Relaxed structures: Fd-3m MgAl2O4(110) on Fm-3m Li2Te(110)

2 cells of MgAl2O4(110) on 3 of Li2Te(110), with [001] along [1-1-2]; the film is strained by −1.5% and −1.5% in the plane and +1.0% along its normal. The learned potential PET-MAD placed the film on the substrate, for up to three pairs of terminations. DFT then relaxed up to 6 Å on each side of the interface, with the rest of the substrate held and the rest of the film rigid, and the same atoms of each slab alone.

The interface (56 Al, 48 Li, 28 Mg, 112 O and 24 Te atoms), relaxed in r2SCAN+rVV10:
268
Lattice="4.5849 6.484 0 -9.1698 6.484 0 0 0 51.2" pbc="T T F"
Te -2.284 3.242 6.643
Te -6.869 9.726 6.643
Te -2.284 9.726 6.643
Li 0.009 1.809 6.815
Li -4.578 4.674 6.817
Li 0.007 4.674 6.817
Li -4.576 8.293 6.815
Li 0.009 8.293 6.815
Li -4.578 11.158 6.817
Li -2.291 1.647 8.921
Li -2.292 4.837 8.916
Li 2.293 4.837 8.916
Te -9.167 6.484 8.904
Te -4.582 6.484 8.904
Te 0.003 6.484 8.904
Li -6.876 8.131 8.921
Li -2.291 8.131 8.921
Li -2.292 11.321 8.916
Li 0 1.621 11.211
Te -2.292 3.242 11.211
Te 2.292 3.242 11.211
Li -4.585 4.863 11.211
Li 0 4.863 11.211
Li -4.585 8.105 11.211
Li 0 8.105 11.211
Te -2.292 9.726 11.211
Li -4.585 11.347 11.211
Te 0 0 13.503
Li -2.292 1.621 13.503
Li -6.877 4.863 13.503
Li -2.292 4.863 13.503
Li 2.292 4.863 13.503
Te -4.585 6.484 13.503
Te 0 6.484 13.503
Li -6.877 8.105 13.503
Li -2.292 8.105 13.503
Li 0 1.621 15.796
Te -2.292 3.242 15.796
Te 2.292 3.242 15.796
Li -4.585 4.863 15.796
Li 0 4.863 15.796
Li -4.585 8.105 15.796
Li 0 8.105 15.796
Te -2.292 9.726 15.796
Li -4.585 11.347 15.796
Te 0 0 18.088
Li -2.292 1.621 18.088
Li -6.877 4.863 18.088
Li -2.292 4.863 18.088
Li 2.292 4.863 18.088
Te -4.585 6.484 18.088
Te 0 6.484 18.088
Li -6.877 8.105 18.088
Li -2.292 8.105 18.088
Li -4.617 4.661 20.135
Li -4.554 8.396 20.074
Li -0.009 1.566 20.399
Te -2.311 3.105 20.435
Te 2.284 3.386 20.376
Li -0.027 4.84 20.413
Te -2.254 9.729 20.423
Li -0.073 8.003 20.494
Li -4.464 11.423 20.463
Te -4.601 6.594 21.999
Li -2.438 5.129 22.102
Li -6.885 7.878 22.076
Te -8.967 6.469 22.717
Li 2.372 5.014 22.838
Li -2.45 8.144 22.815
Te -0.25 6.357 22.862
Li -1.844 1.733 23.059
Li -6.598 5.038 23.093
O 1.733 4.528 24.495
O -3.111 8.077 24.52
O -1.159 2.52 24.603
Al -4.543 7.016 24.63
Al 0.073 3.9 24.729
O -5.749 5.513 24.72
Mg 1.67 6.221 25.724
Mg -1.818 6.581 25.657
O -5.76 7.814 25.752
Mg -2.907 9.494 25.814
Mg -6.447 9.71 25.77
O -1.104 4.646 25.9
O 1.148 8.081 25.92
Al -2.307 2.978 26.017
O -3.698 6.125 25.987
Al -6.927 6.167 25.984
O 3.517 6.403 26.015
O -1.028 9.592 26.001
O -3.506 11.295 25.953
Al -0.214 1.428 26.069
O 0.843 2.894 26.059
Al -4.817 4.659 26.1
O -3.514 3.81 27.084
O -8.103 7.041 27.068
Al -0.044 8.673 27.219
Al -4.665 11.934 27.225
O -1.175 2.409 27.297
O -5.756 5.661 27.306
Al -0.056 3.91 27.421
Al -4.626 7.138 27.391
O -1.162 7.184 27.429
O -5.757 10.419 27.448
O 1.042 5.41 27.458
O -3.562 8.645 27.469
Mg -2.938 4.673 28.744
Al -0.059 6.325 28.742
Mg -7.529 7.905 28.734
Mg -1.804 1.413 28.816
O 1.025 3.236 28.798
Mg -6.393 4.659 28.823
O -1.03 4.704 28.788
Al 2.248 4.702 28.758
O 3.469 6.136 28.768
O -3.557 6.48 28.785
O -5.617 7.941 28.764
Al -2.332 7.943 28.751
O 0.893 7.941 28.752
O -1.116 9.38 28.763
Al -4.646 9.565 28.752
O -3.696 11.183 28.758
O 1.032 5.426 30.038
O -1.145 7.208 30.039
O -3.553 8.668 30.038
O -5.73 10.45 30.039
Al -0.056 3.886 30.201
Al -4.641 7.128 30.201
Al -0.056 8.749 30.201
Al -4.641 11.991 30.201
O -1.145 2.345 30.363
O -3.553 3.805 30.363
O -5.73 5.587 30.363
O -8.138 7.047 30.363
Al -0.057 1.454 31.64
Al -2.348 3.076 31.64
O 0.911 3.087 31.64
O -1.132 4.532 31.64
Al -4.642 4.696 31.64
Al -6.933 6.318 31.64
O -3.674 6.329 31.64
Mg -1.763 6.337 31.64
Mg 1.65 6.298 31.64
O 3.562 6.305 31.64
O -5.717 7.774 31.64
O 1.02 8.103 31.64
Mg -2.935 9.54 31.64
O -1.023 9.547 31.64
Mg -6.348 9.579 31.64
O -3.565 11.345 31.64
O -1.145 2.345 32.917
O -3.553 3.805 32.917
O -5.73 5.587 32.917
O -8.137 7.047 32.917
Al -0.056 3.886 33.08
Al -4.641 7.128 33.08
Al -0.056 8.749 33.079
Al -4.641 11.991 33.079
O 1.032 5.426 33.242
O -1.145 7.208 33.242
O -3.553 8.668 33.242
O -5.73 10.45 33.242
Mg -1.763 1.474 34.519
O 1.02 3.24 34.518
Mg -6.348 4.716 34.519
Mg -2.935 4.677 34.519
O -1.023 4.684 34.519
Al 2.237 4.697 34.519
O 3.453 6.153 34.519
Al -0.057 6.317 34.519
O -3.564 6.482 34.518
Mg -7.52 7.919 34.519
O -5.608 7.926 34.519
Al -2.348 7.939 34.519
O 0.91 7.95 34.519
O -1.132 9.395 34.519
Al -4.642 9.559 34.519
O -3.674 11.192 34.519
O 1.032 5.426 35.796
O -1.145 7.208 35.796
O -3.553 8.668 35.796
O -5.73 10.45 35.796
Al -0.056 3.886 35.958
Al -4.641 7.128 35.958
Al -0.056 8.749 35.958
Al -4.641 11.991 35.958
O -1.145 2.345 36.12
O -3.553 3.805 36.12
O -5.73 5.587 36.12
O -8.138 7.047 36.12
Al -0.057 1.454 37.398
Al -2.348 3.076 37.398
O 0.911 3.087 37.398
O -1.132 4.532 37.398
Al -4.642 4.696 37.398
Al -6.933 6.318 37.398
O -3.674 6.329 37.398
Mg -1.763 6.337 37.398
Mg 1.65 6.298 37.398
O 3.562 6.305 37.397
O -5.717 7.774 37.398
O 1.02 8.103 37.397
Mg -2.935 9.54 37.398
O -1.023 9.547 37.397
Mg -6.348 9.579 37.398
O -3.565 11.345 37.397
O -1.145 2.345 38.675
O -3.553 3.805 38.675
O -5.73 5.587 38.675
O -8.137 7.047 38.675
Al -0.056 3.886 38.837
Al -4.641 7.128 38.837
Al -0.056 8.749 38.837
Al -4.641 11.991 38.837
O 1.032 5.426 38.999
O -1.145 7.208 38.999
O -3.553 8.668 38.999
O -5.73 10.45 38.999
Mg -1.811 1.407 40.214
O 1.032 3.226 40.206
Mg -6.396 4.649 40.214
O -3.552 6.468 40.206
Mg -2.946 4.649 40.312
O -1.034 4.699 40.254
Al 2.256 4.708 40.281
O 3.472 6.136 40.265
Al -0.059 6.325 40.293
Mg -7.531 7.891 40.312
O -5.619 7.941 40.254
Al -2.329 7.95 40.281
O 0.889 7.938 40.286
O -1.113 9.378 40.265
Al -4.644 9.567 40.293
O -3.695 11.18 40.286
Al -0.035 3.878 41.562
O 1.022 5.396 41.584
Al -4.62 7.12 41.562
O -1.164 7.177 41.596
O -3.563 8.638 41.584
O -5.749 10.419 41.596
O -1.197 2.422 41.729
O -5.782 5.664 41.729
Al -0.051 8.668 41.822
Al -4.636 11.91 41.822
O -3.51 3.774 41.98
O -8.095 7.016 41.98
Al -0.227 1.412 42.93
O 0.874 2.9 42.883
Al -4.811 4.654 42.93
O -3.711 6.143 42.883
O 3.53 6.36 43.018
O -1.055 9.602 43.018
Al -2.314 2.92 43.084
Al -6.899 6.162 43.084
O 1.101 8.05 43.151
O -3.484 11.292 43.151
O -1.225 4.64 43.318
Mg -1.885 6.568 43.31
O -5.81 7.882 43.318
Mg -6.47 9.81 43.31
Mg 1.679 6.215 43.355
Mg -2.906 9.457 43.355
Al 0.05 3.784 44.232
Al -4.535 7.026 44.232
O -1.04 2.353 44.356
O -5.625 5.595 44.356
O 1.497 4.648 44.58
O -3.088 7.89 44.58

The strained slab of Fd-3m MgAl2O4(110) alone (56 Al, 28 Mg and 112 O atoms), relaxed in r2SCAN+rVV10:
196
Lattice="4.5849 6.484 0 -9.1698 6.484 0 0 0 33.6" pbc="T T F"
O 1.492 4.646 6.725
O -3.093 7.888 6.725
O -1.039 2.353 6.954
O -5.624 5.595 6.954
Al 0.049 3.78 7.077
Al -4.536 7.022 7.077
Mg 1.679 6.216 7.941
Mg -2.906 9.458 7.941
O -1.219 4.634 8.014
Mg -1.884 6.57 7.996
O -5.804 7.877 8.014
Mg -6.468 9.812 7.996
Al -2.316 2.917 8.229
Al -6.901 6.159 8.229
O 1.102 8.047 8.167
O -3.482 11.289 8.167
O 3.529 6.357 8.288
O -1.056 9.599 8.288
Al -0.23 1.409 8.377
O 0.874 2.903 8.429
Al -4.815 4.651 8.377
O -3.711 6.144 8.429
O -3.512 3.775 9.332
O -8.097 7.017 9.332
Al -0.053 8.669 9.487
Al -4.638 11.911 9.487
O -1.197 2.416 9.582
O -5.782 5.658 9.582
Al -0.04 3.88 9.742
O 1.022 5.399 9.728
Al -4.624 7.122 9.742
O -1.168 7.177 9.718
O -3.563 8.641 9.728
O -5.752 10.419 9.718
Mg -2.947 4.652 11.003
Al 2.254 4.708 11.034
O 3.472 6.137 11.046
Al -0.058 6.325 11.022
Mg -7.532 7.894 11.003
Al -2.331 7.95 11.034
O 0.89 7.939 11.027
O -1.113 9.379 11.046
Al -4.643 9.567 11.022
O -3.695 11.181 11.026
Mg -1.811 1.409 11.104
O 1.031 3.229 11.104
Mg -6.396 4.652 11.104
O -1.035 4.699 11.059
O -3.554 6.47 11.104
O -5.62 7.941 11.059
O 1.033 5.426 12.32
O -1.144 7.208 12.32
O -3.552 8.668 12.32
O -5.729 10.45 12.32
Al -0.055 3.886 12.482
Al -4.64 7.128 12.482
Al -0.055 8.749 12.482
Al -4.64 11.991 12.482
O -1.145 2.346 12.644
O -3.553 3.806 12.644
O -5.73 5.588 12.644
O -8.137 7.048 12.644
Al -0.057 1.454 13.921
Al -2.348 3.076 13.922
O 0.911 3.087 13.921
O -1.132 4.533 13.922
Al -4.641 4.696 13.921
Al -6.933 6.318 13.922
O -3.674 6.329 13.921
Mg -1.762 6.337 13.922
Mg 1.65 6.298 13.922
O 3.562 6.305 13.921
O -5.716 7.775 13.922
O 1.021 8.103 13.921
Mg -2.935 9.54 13.922
O -1.023 9.547 13.921
Mg -6.347 9.579 13.922
O -3.564 11.345 13.921
O -1.144 2.345 15.199
O -3.552 3.805 15.199
O -5.729 5.587 15.199
O -8.137 7.047 15.199
Al -0.055 3.886 15.361
Al -4.64 7.128 15.361
Al -0.055 8.749 15.361
Al -4.64 11.991 15.361
O 1.032 5.427 15.523
O -1.145 7.209 15.523
O -3.553 8.669 15.523
O -5.73 10.451 15.523
Mg -1.762 1.474 16.8
O 1.021 3.24 16.8
Mg -6.347 4.716 16.8
Mg -2.935 4.677 16.8
O -1.022 4.684 16.8
Al 2.237 4.697 16.8
O 3.453 6.154 16.8
Al -0.057 6.317 16.8
O -3.564 6.482 16.8
Mg -7.52 7.919 16.8
O -5.607 7.926 16.8
Al -2.348 7.939 16.8
O 0.911 7.95 16.8
O -1.132 9.396 16.8
Al -4.641 9.559 16.8
O -3.674 11.192 16.8
O 1.033 5.426 18.078
O -1.144 7.208 18.078
O -3.552 8.668 18.078
O -5.729 10.45 18.078
Al -0.055 3.886 18.24
Al -4.64 7.128 18.24
Al -0.055 8.749 18.24
Al -4.64 11.991 18.24
O -1.145 2.346 18.402
O -3.553 3.806 18.402
O -5.73 5.588 18.402
O -8.137 7.048 18.402
Al -0.057 1.454 19.679
Al -2.348 3.076 19.679
O 0.911 3.087 19.679
O -1.132 4.533 19.679
Al -4.641 4.696 19.679
Al -6.933 6.318 19.679
O -3.674 6.329 19.679
Mg -1.762 6.337 19.679
Mg 1.65 6.298 19.679
O 3.562 6.305 19.679
O -5.716 7.775 19.679
O 1.021 8.103 19.679
Mg -2.935 9.54 19.679
O -1.023 9.547 19.679
Mg -6.347 9.579 19.679
O -3.564 11.345 19.679
O -1.144 2.345 20.956
O -3.552 3.805 20.956
O -5.729 5.587 20.956
O -8.137 7.047 20.956
Al -0.055 3.886 21.119
Al -4.64 7.128 21.119
Al -0.055 8.749 21.118
Al -4.64 11.991 21.118
O 1.032 5.427 21.281
O -1.145 7.209 21.281
O -3.553 8.669 21.281
O -5.73 10.451 21.281
Mg -1.811 1.407 22.496
O 1.033 3.226 22.487
Mg -6.396 4.649 22.496
O -1.034 4.7 22.535
O 3.472 6.136 22.547
O -3.552 6.468 22.487
O -5.619 7.942 22.535
O -1.112 9.378 22.547
Mg -2.945 4.649 22.593
Al 2.256 4.708 22.562
Al -0.058 6.326 22.575
Mg -7.53 7.891 22.593
O 0.89 7.939 22.568
Al -2.328 7.95 22.562
Al -4.643 9.568 22.575
O -3.695 11.181 22.568
Al -0.034 3.878 23.844
Al -4.619 7.121 23.844
O 1.022 5.396 23.866
O -1.163 7.177 23.877
O -3.563 8.638 23.866
O -5.748 10.419 23.877
O -1.197 2.423 24.011
O -5.782 5.665 24.011
Al -0.05 8.669 24.104
Al -4.635 11.911 24.104
O -3.51 3.774 24.262
O -8.095 7.016 24.262
Al -0.226 1.412 25.212
O 0.874 2.901 25.165
Al -4.811 4.654 25.212
O -3.711 6.143 25.165
O 3.531 6.36 25.3
O -1.054 9.602 25.3
Al -2.314 2.921 25.365
Al -6.899 6.163 25.365
O 1.101 8.05 25.432
O -3.483 11.292 25.432
O -1.225 4.64 25.6
Mg 1.679 6.216 25.637
Mg -1.884 6.568 25.592
O -5.81 7.882 25.6
Mg -2.906 9.458 25.637
Mg -6.469 9.81 25.592
Al 0.05 3.784 26.513
Al -4.535 7.026 26.513
O -1.04 2.353 26.638
O -5.625 5.595 26.638
O 1.498 4.648 26.861
O -3.087 7.89 26.861
